Relaxed structures: La5In3O

In La5In3O, one In atom in 12 (9-fold site) was replaced by Fe, Sn or Pb. All runs used one cell of 36 atoms, in which the atoms and the lattice relaxed.

La5In3O (Fmmm), relaxed in r2SCAN:
{"group": "Fmmm", "cell": {"a": 12.166, "b": 12.169, "c": 15.01}, "sites": [["In", "8f", 0.25, 0.25, 0.25], ["In", "8g", 0.124, 0, 0.5], ["In", "8h", 0, 0.124, 0], ["La", "8e", 0.25, 0.25, 0], ["La", "16m", 0, 0.1581, 0.3445], ["La", "16n", 0.158, 0, 0.1557], ["O", "8i", 0, 0, 0.25]]}

La5In3O (Fmmm), relaxed in PBEsol:
{"group": "Fmmm", "cell": {"a": 12.021, "b": 12.022, "c": 14.57}, "sites": [["In", "8f", 0.25, 0.25, 0.25], ["In", "8g", 0.1246, 0, 0], ["In", "8h", 0, 0.1246, 0.5], ["La", "8e", 0.25, 0.25, 0], ["La", "16m", 0, 0.1598, 0.157], ["La", "16n", 0.1599, 0, 0.3432], ["O", "8i", 0, 0, 0.25]]}

La5In3O (Fmmm), relaxed in r2SCAN+rVV10:
{"group": "Fmmm", "cell": {"a": 12.112, "b": 12.114, "c": 14.874}, "sites": [["In", "8f", 0.25, 0.25, 0.25], ["In", "8g", 0.124, 0, 0.5], ["In", "8h", 0, 0.124, 0], ["La", "8e", 0.25, 0.25, 0], ["La", "16m", 0, 0.159, 0.3442], ["La", "16n", 0.1589, 0, 0.156], ["O", "8i", 0, 0, 0.25]]}

La5In3O (Fmmm), relaxed in HSE06:
{"group": "Fmmm", "cell": {"a": 12.172, "b": 12.175, "c": 15.052}, "sites": [["In", "8f", 0.25, 0.25, 0.25], ["In", "8g", 0.1241, 0, 0.5], ["In", "8h", 0, 0.1242, 0], ["La", "8e", 0.25, 0.25, 0], ["La", "16m", 0, 0.1568, 0.3446], ["La", "16n", 0.1567, 0, 0.1555], ["O", "8i", 0, 0, 0.2499]]}

Fe substituting for In (9-fold site) in La5In3O (Fmmm), 1 in 12, relaxed in r2SCAN (doubtful: the result may have an error that comes from the set-up or the analysis):
{"group": "Amm2", "cell": {"a": 12.037, "b": 14.737, "c": 12.393}, "sites": [["Fe", "2a", 0, 0, 0.3198], ["In", "2a", 0, 0, 0.1051], ["In", "2b", 0.5, 0, 0.6219], ["In", "2b", 0.5, 0, 0.8711], ["In", "4c", 0.1241, 0, 0.7488], ["In", "4c", 0.3763, 0, 0.2517], ["In", "8f", 0.2495, 0.2499, 0.0019], ["La", "4c", 0.2351, 0, 0.5006], ["La", "4c", 0.256, 0, 0.9979], ["La", "4d", 0, 0.1565, 0.906], ["La", "4d", 0, 0.1662, 0.5998], ["La", "4e", 0.5, 0.1558, 0.4089], ["La", "4e", 0.5, 0.1574, 0.0945], ["La", "8f", 0.147, 0.1354, 0.2622], ["La", "8f", 0.3384, 0.1564, 0.7493], ["O", "4d", 0, 0.2456, 0.255], ["O", "4e", 0.5, 0.2496, 0.251]]}

Fe substituting for In (9-fold site) in La5In3O (Fmmm), 1 in 12, relaxed in PBEsol (doubtful: the result may have an error that comes from the set-up or the analysis):
{"group": "Amm2", "cell": {"a": 11.907, "b": 14.353, "c": 12.176}, "sites": [["Fe", "2a", 0, 0, 0.3285], ["In", "2a", 0, 0, 0.108], ["In", "2b", 0.5, 0, 0.619], ["In", "2b", 0.5, 0, 0.871], ["In", "4c", 0.1249, 0, 0.7491], ["In", "4c", 0.3764, 0, 0.2541], ["In", "8f", 0.2494, 0.2483, 0.002], ["La", "4c", 0.2296, 0, 0.4971], ["La", "4c", 0.2581, 0, 0.9997], ["La", "4d", 0, 0.1563, 0.9078], ["La", "4d", 0, 0.166, 0.5956], ["La", "4e", 0.5, 0.1567, 0.0923], ["La", "4e", 0.5, 0.1582, 0.4112], ["La", "8f", 0.1487, 0.1376, 0.2628], ["La", "8f", 0.3376, 0.1569, 0.7477], ["O", "4d", 0, 0.2466, 0.2543], ["O", "4e", 0.5, 0.25, 0.2507]]}

Fe substituting for In (9-fold site) in La5In3O (Fmmm), 1 in 12, relaxed in r2SCAN+rVV10 (doubtful: the result may have an error that comes from the set-up or the analysis):
{"group": "Amm2", "cell": {"a": 11.984, "b": 14.626, "c": 12.307}, "sites": [["Fe", "2a", 0, 0, 0.3237], ["In", "2a", 0, 0, 0.1067], ["In", "2b", 0.5, 0, 0.6213], ["In", "2b", 0.5, 0, 0.8709], ["In", "4c", 0.1243, 0, 0.7489], ["In", "4c", 0.3764, 0, 0.2524], ["In", "8f", 0.2494, 0.2493, 0.002], ["La", "4c", 0.2323, 0, 0.4986], ["La", "4c", 0.2564, 0, 0.9985], ["La", "4d", 0, 0.1562, 0.9069], ["La", "4d", 0, 0.1657, 0.5979], ["La", "4e", 0.5, 0.1561, 0.4101], ["La", "4e", 0.5, 0.157, 0.0937], ["La", "8f", 0.1479, 0.1365, 0.2622], ["La", "8f", 0.3379, 0.1565, 0.7488], ["O", "4d", 0, 0.2462, 0.2546], ["O", "4e", 0.5, 0.2495, 0.2511]]}

Fe substituting for In (9-fold site) in La5In3O (Fmmm), 1 in 12, relaxed in HSE06 (doubtful: the result may have an error that comes from the set-up or the analysis):
{"group": "Amm2", "cell": {"a": 12.033, "b": 14.794, "c": 12.398}, "sites": [["Fe", "2a", 0, 0, 0.3196], ["In", "2a", 0, 0, 0.1061], ["In", "2b", 0.5, 0, 0.6215], ["In", "2b", 0.5, 0, 0.8713], ["In", "4c", 0.1248, 0, 0.7495], ["In", "4c", 0.3756, 0, 0.2518], ["In", "8f", 0.2495, 0.2499, 0.5021], ["La", "4c", 0.2337, 0, 0.4995], ["La", "4c", 0.2556, 0, 0.9987], ["La", "4d", 0, 0.1562, 0.9045], ["La", "4d", 0, 0.1655, 0.6009], ["La", "4e", 0.5, 0.1552, 0.4078], ["La", "4e", 0.5, 0.1576, 0.0965], ["La", "8f", 0.1463, 0.1365, 0.261], ["La", "8f", 0.3399, 0.1558, 0.7496], ["O", "4d", 0, 0.2458, 0.2545], ["O", "4e", 0.5, 0.2493, 0.2515]]}

Sn substituting for In (9-fold site) in La5In3O (Fmmm), 1 in 12, relaxed in r2SCAN:
{"group": "Amm2", "cell": {"a": 12.181, "b": 14.99, "c": 12.152}, "sites": [["In", "2a", 0, 0, 0.1254], ["In", "2b", 0.5, 0, 0.6273], ["In", "2b", 0.5, 0, 0.8752], ["In", "4c", 0.1237, 0, 0.7498], ["In", "4c", 0.3755, 0, 0.2489], ["In", "8f", 0.2496, 0.2492, 0.4998], ["La", "4c", 0.2496, 0, 0.9985], ["La", "4c", 0.2531, 0, 0.5009], ["La", "4d", 0, 0.1551, 0.5912], ["La", "4d", 0, 0.156, 0.908], ["La", "4e", 0.5, 0.155, 0.4077], ["La", "4e", 0.5, 0.1562, 0.0911], ["La", "8f", 0.1576, 0.1549, 0.2497], ["La", "8f", 0.3422, 0.1557, 0.751], ["O", "4d", 0, 0.2493, 0.2499], ["O", "4e", 0.5, 0.2499, 0.7502], ["Sn", "2a", 0, 0, 0.3776]]}

Sn substituting for In (9-fold site) in La5In3O (Fmmm), 1 in 12, relaxed in PBEsol:
{"group": "Amm2", "cell": {"a": 12.051, "b": 14.523, "c": 12.013}, "sites": [["In", "2a", 0, 0, 0.1247], ["In", "2b", 0.5, 0, 0.6269], ["In", "2b", 0.5, 0, 0.8757], ["In", "4c", 0.1247, 0, 0.7491], ["In", "4c", 0.375, 0, 0.2487], ["In", "8f", 0.2497, 0.2497, 0.5], ["La", "4c", 0.2496, 0, 0.9983], ["La", "4c", 0.2531, 0, 0.5], ["La", "4d", 0, 0.1567, 0.9099], ["La", "4d", 0, 0.1567, 0.5892], ["La", "4e", 0.5, 0.1563, 0.4097], ["La", "4e", 0.5, 0.1574, 0.0893], ["La", "8f", 0.1592, 0.1558, 0.2505], ["La", "8f", 0.3404, 0.1569, 0.7508], ["O", "4d", 0, 0.2494, 0.2503], ["O", "4e", 0.5, 0.2499, 0.7502], ["Sn", "2a", 0, 0, 0.3785]]}

Sn substituting for In (9-fold site) in La5In3O (Fmmm), 1 in 12, relaxed in r2SCAN+rVV10:
{"group": "Amm2", "cell": {"a": 12.134, "b": 14.843, "c": 12.105}, "sites": [["In", "2a", 0, 0, 0.1254], ["In", "2b", 0.5, 0, 0.6272], ["In", "2b", 0.5, 0, 0.8753], ["In", "4c", 0.1238, 0, 0.7496], ["In", "4c", 0.3755, 0, 0.2488], ["In", "8f", 0.2496, 0.2493, 0.4999], ["La", "4c", 0.2495, 0, 0.9985], ["La", "4c", 0.2531, 0, 0.5007], ["La", "4d", 0, 0.1555, 0.5904], ["La", "4d", 0, 0.1561, 0.9088], ["La", "4e", 0.5, 0.1553, 0.4086], ["La", "4e", 0.5, 0.1565, 0.0903], ["La", "8f", 0.1584, 0.1551, 0.2498], ["La", "8f", 0.3414, 0.1558, 0.751], ["O", "4d", 0, 0.2493, 0.25], ["O", "4e", 0.5, 0.2498, 0.7502], ["Sn", "2a", 0, 0, 0.3776]]}

Sn substituting for In (9-fold site) in La5In3O (Fmmm), 1 in 12, relaxed in HSE06:
{"group": "Amm2", "cell": {"a": 12.182, "b": 15.042, "c": 12.154}, "sites": [["In", "2a", 0, 0, 0.1257], ["In", "2b", 0.5, 0, 0.6273], ["In", "2b", 0.5, 0, 0.8755], ["In", "4c", 0.1238, 0, 0.7497], ["In", "4c", 0.3753, 0, 0.2487], ["In", "8f", 0.2495, 0.2491, 0.4998], ["La", "4c", 0.2495, 0, 0.9985], ["La", "4c", 0.2529, 0, 0.5007], ["La", "4d", 0, 0.1547, 0.5926], ["La", "4d", 0, 0.1557, 0.9066], ["La", "4e", 0.5, 0.1547, 0.4062], ["La", "4e", 0.5, 0.1561, 0.0924], ["La", "8f", 0.1561, 0.1548, 0.2499], ["La", "8f", 0.3436, 0.1554, 0.7511], ["O", "4d", 0, 0.2494, 0.2499], ["O", "4e", 0.5, 0.2498, 0.7502], ["Sn", "2a", 0, 0, 0.3776]]}

Pb substituting for In (9-fold site) in La5In3O (Fmmm), 1 in 12, relaxed in r2SCAN:
{"group": "Amm2", "cell": {"a": 12.189, "b": 14.981, "c": 12.177}, "sites": [["In", "2a", 0, 0, 0.1229], ["In", "2b", 0.5, 0, 0.6281], ["In", "2b", 0.5, 0, 0.8755], ["In", "4c", 0.1236, 0, 0.7493], ["In", "4c", 0.3754, 0, 0.2487], ["In", "8f", 0.2498, 0.2491, 0.4998], ["La", "4c", 0.2495, 0, 0.9979], ["La", "4c", 0.2556, 0, 0.502], ["La", "4d", 0, 0.156, 0.5923], ["La", "4d", 0, 0.1564, 0.9076], ["La", "4e", 0.5, 0.1552, 0.4073], ["La", "4e", 0.5, 0.1563, 0.0911], ["La", "8f", 0.1581, 0.1545, 0.2491], ["La", "8f", 0.3422, 0.1557, 0.7512], ["O", "4d", 0, 0.2486, 0.2498], ["O", "4e", 0.5, 0.2498, 0.7501], ["Pb", "2a", 0, 0, 0.3808]]}

Pb substituting for In (9-fold site) in La5In3O (Fmmm), 1 in 12, relaxed in PBEsol:
{"group": "Amm2", "cell": {"a": 12.057, "b": 14.515, "c": 12.041}, "sites": [["In", "2a", 0, 0, 0.1222], ["In", "2b", 0.5, 0, 0.6281], ["In", "2b", 0.5, 0, 0.8761], ["In", "4c", 0.1243, 0, 0.7484], ["In", "4c", 0.3749, 0, 0.2483], ["In", "8f", 0.2499, 0.2495, 0.4999], ["La", "4c", 0.2494, 0, 0.9976], ["La", "4c", 0.2563, 0, 0.5013], ["La", "4d", 0, 0.1573, 0.9094], ["La", "4d", 0, 0.158, 0.5905], ["La", "4e", 0.5, 0.1564, 0.4093], ["La", "4e", 0.5, 0.1576, 0.0893], ["La", "8f", 0.1599, 0.1554, 0.2499], ["La", "8f", 0.3404, 0.157, 0.751], ["O", "4d", 0, 0.2485, 0.2503], ["O", "4e", 0.5, 0.2498, 0.75], ["Pb", "2a", 0, 0, 0.3819]]}

Pb substituting for In (9-fold site) in La5In3O (Fmmm), 1 in 12, relaxed in r2SCAN+rVV10:
{"group": "Amm2", "cell": {"a": 12.14, "b": 14.831, "c": 12.13}, "sites": [["In", "2a", 0, 0, 0.123], ["In", "2b", 0.5, 0, 0.6281], ["In", "2b", 0.5, 0, 0.8758], ["In", "4c", 0.1236, 0, 0.749], ["In", "4c", 0.3754, 0, 0.2486], ["In", "8f", 0.2498, 0.2491, 0.4998], ["La", "4c", 0.2494, 0, 0.9979], ["La", "4c", 0.2556, 0, 0.5015], ["La", "4d", 0, 0.1565, 0.5913], ["La", "4d", 0, 0.1565, 0.9084], ["La", "4e", 0.5, 0.1555, 0.4083], ["La", "4e", 0.5, 0.1566, 0.0905], ["La", "8f", 0.159, 0.1547, 0.2492], ["La", "8f", 0.3413, 0.1558, 0.7511], ["O", "4d", 0, 0.2486, 0.25], ["O", "4e", 0.5, 0.2497, 0.7502], ["Pb", "2a", 0, 0, 0.3807]]}

Pb substituting for In (9-fold site) in La5In3O (Fmmm), 1 in 12, relaxed in HSE06:
{"group": "Amm2", "cell": {"a": 12.19, "b": 15.038, "c": 12.177}, "sites": [["In", "2a", 0, 0, 0.1232], ["In", "2b", 0.5, 0, 0.6281], ["In", "2b", 0.5, 0, 0.8756], ["In", "4c", 0.1236, 0, 0.7494], ["In", "4c", 0.3752, 0, 0.2485], ["In", "8f", 0.2497, 0.2489, 0.4998], ["La", "4c", 0.2494, 0, 0.9979], ["La", "4c", 0.2553, 0, 0.5018], ["La", "4d", 0, 0.1556, 0.5937], ["La", "4d", 0, 0.1562, 0.9064], ["La", "4e", 0.5, 0.1549, 0.4057], ["La", "4e", 0.5, 0.1561, 0.0924], ["La", "8f", 0.1566, 0.1544, 0.2492], ["La", "8f", 0.3436, 0.1555, 0.7512], ["O", "4d", 0, 0.2487, 0.2499], ["O", "4e", 0.5, 0.2498, 0.75], ["Pb", "2a", 0, 0, 0.3807]]}
